Relaxed surfaces of ZrHfO4 (P21)

Miller indices refer to the conventional cell with roughly a = 5.3 Å, b = 5.1 Å, c = 5.0 Å, beta = 90.0°. A slab's termination, or an adsorbate's site, needn't be the most stable one. Unless it was free, the lattice is the bulk crystal's, which may come from another functional.

A (111) slab (16 Hf, 64 O and 16 Zr atoms), relaxed in r2SCAN with the first 40 atoms held:
96
Lattice="7.2991 0 0 0.3042 12.501 0 0 0 26.8434" pbc="T T F"
Zr 0.811 0.391 11.526
O 2.638 5.767 11.541
Zr 4.613 6.641 11.526
O 6.44 12.018 11.541
Hf 4.34 0.466 11.62
Hf 0.843 6.716 11.62
Hf 2.959 3.652 11.705
Hf 6.76 9.902 11.705
Zr 6.488 3.717 11.806
Zr 2.991 9.968 11.806
O 4.657 2.463 12.227
O 1.16 8.714 12.227
O 1.164 3.423 12.629
O 6.443 5.841 12.579
O 4.965 9.673 12.629
O 2.946 12.092 12.579
O 0.255 0.894 13.422
O 4.057 7.145 13.422
O 3.546 4.207 13.683
O 7.348 10.458 13.683
O 4.794 0.486 13.823
O 1.297 6.736 13.823
O 6.307 3.696 13.941
O 2.809 9.946 13.941
O 2.638 1.642 14.502
Zr 4.613 2.516 14.486
O 6.44 7.892 14.502
Zr 1.115 8.766 14.486
Hf 0.843 2.591 14.581
Hf 4.645 8.841 14.581
Hf 6.76 5.777 14.666
Hf 3.263 12.027 14.666
Zr 2.991 5.842 14.767
Zr 6.792 12.093 14.767
O 1.16 4.588 15.188
O 4.962 10.839 15.188
O 6.443 1.716 15.54
O 2.946 7.966 15.54
O 4.965 5.548 15.59
O 1.468 11.798 15.59
O 0.313 9.095 7.653
O 3.197 0.046 7.774
O 2.788 5.791 7.876
O 5.355 3.139 8.034
O 4.742 8.908 7.967
O 6.423 12.075 8.003
O 6.613 5.797 8.059
O 0.877 2.82 8.164
Zr 4.538 10.983 8.547
Zr 1.038 4.856 8.605
O 2.585 9.974 8.592
Hf 4.5 4.805 8.689
Zr 6.474 7.9 8.737
Hf 0.681 10.806 8.712
Hf 6.381 1.554 8.765
Hf 3.008 7.943 8.772
Zr 2.568 1.584 8.879
O 0.916 0.368 9.243
O 4.618 6.753 9.339
O 2.922 3.712 9.495
O 1.183 7.233 9.547
O 4.591 1.182 9.693
O 6.389 10.006 9.669
O 0.38 4.855 10.498
O 4.048 11.242 10.471
O 6.926 2.05 10.694
O 3.425 8.313 10.734
O 4.894 4.664 10.783
O 6.35 7.812 10.946
O 1.275 10.865 10.852
O 2.451 1.629 10.997
O 4.115 3.119 16.318
O 0.55 9.315 16.326
O 3.639 0.227 16.48
O 7.368 6.355 16.601
O 1.289 2.548 16.751
O 5.029 8.836 16.793
O 2.824 5.83 16.867
O 6.589 12.134 16.906
Zr 1.24 4.525 17.353
Hf 6.823 1.633 17.557
Hf 4.61 4.678 17.556
Hf 3.245 7.859 17.575
Hf 1.059 11.01 17.57
Zr 4.851 11.008 17.567
Zr 6.856 8.017 17.686
O 2.899 10.026 17.72
O 6.615 3.974 17.822
Zr 3.255 1.478 17.984
O 1.04 0.446 18.327
O 4.871 6.71 18.287
O 5.12 1.961 18.492
O 2.883 3.845 18.482
O 1.421 7.743 18.465
O 6.731 10.088 18.472
O 4.13 12.228 18.901

A (201) slab (10 Hf, 40 O and 10 Zr atoms), relaxed in r2SCAN:
60
Lattice="5.0781 0 0 0 11.395 0 0 0 25.9231" pbc="T T F"
O 2.449 5.445 7.384
O 2.16 11.282 7.378
Hf 1.411 6.962 8.047
O 2.627 8.56 8.143
Zr 3.326 1.245 8.179
O 0.145 8.682 8.331
O 2.187 2.864 8.351
O 4.706 2.915 8.49
Hf 3.523 4.531 8.806
O 4.757 6.195 8.773
Zr 1.383 10.2 8.878
O 4.72 0.074 9.085
O 2.202 6.695 9.847
Zr 3.903 8.089 9.76
O 2.246 0.741 9.9
Hf 1.048 2.606 10.054
O 2.402 4.198 10.483
O 2.604 9.586 10.55
O 4.965 4.265 10.754
O 0.07 9.635 10.8
O 4.503 1.797 11.146
Hf 3.874 11.263 11.099
O 4.575 6.97 11.425
Zr 1.203 5.781 11.451
O 1.904 2.391 12.106
Zr 3.709 3.492 12.243
O 2.036 7.513 12.456
Hf 1.276 9.383 12.487
O 2.516 11.074 12.689
O 5.053 11.177 12.939
O 2.514 5.09 12.984
O 5.055 5.194 13.234
Hf 3.815 6.885 13.436
O 4.575 8.755 13.467
Zr 1.17 1.381 13.681
O 4.443 2.482 13.817
O 2.036 9.298 14.498
Zr 3.742 10.487 14.472
O 1.964 3.076 14.777
Hf 1.335 5.005 14.824
O 2.609 6.633 15.123
O 2.426 0.608 15.17
O 4.941 0.675 15.44
O 0.065 6.682 15.373
Hf 3.587 2.267 15.869
O 4.785 4.132 16.023
O 4.741 9.573 16.076
Zr 1.364 8.179 16.163
O 2.181 4.799 16.838
Zr 3.922 6.068 17.045
Hf 0.984 0.342 17.117
O 2.218 10.073 17.15
O 2.167 1.957 17.433
O 4.726 2.009 17.572
O 2.684 7.586 17.592
Zr 0.787 3.627 17.744
O 0.088 7.707 17.78
Hf 3.95 9.306 17.876
O 4.699 4.986 18.545
O 4.988 10.823 18.539

A (111) slab (8 Hf, 32 O and 8 Zr atoms), relaxed in r2SCAN with the first 21 atoms held:
48
Lattice="7.1625 0 0 3.5641 6.3697 0 0 0 26.0508" pbc="T T F"
O 5.221 0.794 10.722
O 1.915 0.066 10.863
O 7.015 2.953 10.981
Zr 7.217 0.899 11.526
O 3.418 5.118 11.541
Hf 8.876 4.015 11.62
Hf 5.42 4.365 11.705
Zr 3.522 1.107 11.806
O 7.287 5.267 12.227
O 1.647 2.105 12.579
O 4.744 2.687 12.629
O 6.507 0.66 13.422
O 5.223 5.149 13.683
O 9.08 4.421 13.823
O 3.453 0.939 13.941
O 7.018 3.104 14.502
Zr 7.219 5.254 14.486
Hf 5.313 2.001 14.581
Hf 1.858 2.351 14.666
Zr 3.524 5.463 14.767
O 3.725 3.253 15.188
O 6.448 4.7 7.605
O 1.656 2.69 7.83
O 5.362 2.075 7.997
O 3.367 5.107 7.996
O 3.386 0.715 8.643
Zr 3.481 2.903 8.555
Zr 7.069 3.17 8.678
Hf 5.236 5.885 8.685
Hf 5.425 0.076 8.764
O 7.275 0.897 9.329
O 5.14 4.128 9.723
O 8.381 4.696 9.75
O 2.956 2.659 10.55
O 5.211 0.083 15.629
O 1.204 0.667 15.703
O 6.5 5.069 16.442
O 5.514 2.352 16.808
O 8.843 3.079 16.765
O 3.415 5.276 16.926
Zr 3.746 3.241 17.354
Hf 1.634 0.007 17.578
Hf 5.445 0.276 17.624
Zr 7.119 3.612 17.734
O 3.409 1.183 17.932
O 7.21 1.117 18.369
O 5.184 4.385 18.502
O 8.239 5.042 18.581

A (11-1) slab (16 Hf, 64 O and 16 Zr atoms), relaxed in r2SCAN with the first 40 atoms held:
96
Lattice="7.2953 0 0 -0.3044 12.5033 0 0 0 26.8475" pbc="T T F"
O 2.735 4.777 11.521
Hf 0.781 5.642 11.523
O 6.231 11.028 11.521
Hf 4.277 11.894 11.523
Zr 4.544 5.711 11.628
Zr 0.744 11.962 11.628
Zr 2.447 2.65 11.719
Zr 5.942 8.902 11.719
Hf 6.209 2.728 11.818
Hf 2.41 8.98 11.818
O 0.733 1.477 12.25
O 4.229 7.729 12.25
O 4.256 2.453 12.639
O 6.258 4.833 12.57
O 0.456 8.705 12.639
O 2.458 11.084 12.57
O 1.323 6.114 13.424
O 4.819 12.366 13.424
O 1.868 3.205 13.725
O 5.363 9.456 13.725
O 4.079 5.741 13.838
O 0.279 11.993 13.838
O 6.407 2.693 13.946
O 2.607 8.944 13.946
O 2.735 0.652 14.483
Hf 0.781 1.517 14.485
O 6.231 6.903 14.483
Hf 4.277 7.769 14.485
Zr 4.544 1.586 14.59
Zr 0.744 7.838 14.59
Zr 5.942 4.777 14.681
Zr 2.142 11.029 14.681
Hf 2.41 4.855 14.779
Hf 5.905 11.106 14.779
O 4.229 3.604 15.212
O 0.429 9.856 15.212
O 6.258 0.708 15.532
O 2.458 6.959 15.532
O 0.456 4.58 15.6
O 3.951 10.831 15.6
O 1.532 1.803 7.67
O 5.697 5.294 7.819
O 6.14 11.039 7.895
O 4.418 1.661 7.975
O 2.814 4.805 8.027
O 3.497 8.417 8.016
O 2.235 11.082 8.067
O 0.691 8.075 8.161
O 6.568 2.739 8.583
Hf 4.658 3.721 8.56
Hf 0.555 10.085 8.617
Zr 1.208 3.532 8.69
Zr 4.393 10.056 8.677
Hf 2.722 0.634 8.768
Zr 6.198 0.7 8.764
Zr 2.524 6.8 8.779
Hf 6.347 6.834 8.905
O 0.689 5.635 9.262
O 4.263 12.012 9.332
O 5.966 8.94 9.479
O 0.739 0.007 9.575
O 2.798 2.728 9.665
O 4.332 6.486 9.704
O 5.122 3.966 10.475
O 1.202 10.071 10.494
O 1.971 7.301 10.735
O 5.766 1.064 10.761
O 3.985 9.923 10.798
O 0.597 3.618 10.864
O 2.873 0.55 10.953
O 6.466 6.876 11.005
O 1.348 2.045 16.332
O 4.784 8.384 16.306
O 5.255 5.505 16.487
O 1.527 11.612 16.636
O 4.147 1.595 16.794
O 0.293 7.796 16.751
O 2.627 4.889 16.913
O 6.08 11.073 16.887
Hf 0.349 9.772 17.332
Hf 4.339 3.776 17.55
Zr 5.957 0.608 17.603
Zr 0.848 3.76 17.598
Zr 2.091 6.917 17.584
Zr 4.294 9.878 17.602
Hf 2.354 0.778 17.664
O 6.263 2.822 17.69
O 2.237 9.23 17.836
Hf 5.671 6.723 17.988
O 0.539 5.726 18.345
O 3.997 11.982 18.3
O 0.489 0.555 18.485
O 2.512 2.849 18.469
O 3.816 7.317 18.482
O 6.058 9.062 18.493
O 5.044 5.023 18.892

A (20-1) slab (10 Hf, 40 O and 10 Zr atoms), relaxed in r2SCAN:
60
Lattice="5.0781 0 0 0 11.3901 0 0 0 25.8925" pbc="T T F"
O 4.958 4.733 7.331
O 4.752 10.308 7.382
Zr 3.936 3.187 7.986
O 0.082 1.605 8.131
Hf 0.79 8.942 8.205
O 2.675 1.445 8.326
O 4.7 7.335 8.324
O 2.131 7.254 8.457
O 2.185 3.929 8.729
Zr 0.952 5.625 8.776
Hf 3.935 11.36 8.876
O 2.258 10.038 9.072
Hf 1.365 2.096 9.73
O 4.75 3.509 9.816
O 4.818 9.458 9.882
Zr 3.563 7.583 10.021
O 0.078 0.609 10.522
O 4.919 5.994 10.475
O 2.411 5.892 10.735
O 2.622 0.538 10.772
O 1.934 8.359 11.137
Zr 1.351 10.312 11.105
O 2.067 3.177 11.379
Hf 3.744 4.406 11.422
O 4.451 7.817 12.108
Hf 1.151 6.699 12.206
O 4.565 2.696 12.434
Zr 3.83 0.81 12.478
O 5.071 10.517 12.705
O 5.068 5.106 12.939
O 2.529 10.377 12.953
O 2.532 4.966 13.187
Zr 1.291 3.282 13.415
O 2.026 1.396 13.458
Hf 3.69 8.784 13.687
O 1.912 7.666 13.785
O 4.606 0.916 14.514
Hf 1.205 11.076 14.47
Zr 3.89 5.171 14.787
O 4.473 7.124 14.756
O 0.083 3.554 15.121
O 4.95 9.591 15.157
O 2.617 3.484 15.371
O 2.38 9.488 15.417
Zr 1.024 7.9 15.872
O 2.279 6.025 16.011
O 2.211 0.584 16.076
Hf 3.904 1.997 16.162
O 4.797 5.445 16.82
Hf 1.396 4.123 17.016
Zr 3.492 9.858 17.117
O 4.724 0.164 17.163
O 4.67 8.228 17.436
O 0.136 2.647 17.566
O 2.161 8.147 17.568
Hf 3.329 6.541 17.687
O 2.621 2.488 17.761
Zr 1.397 0.906 17.906
O 2.213 5.175 18.511
O 2.419 10.75 18.562
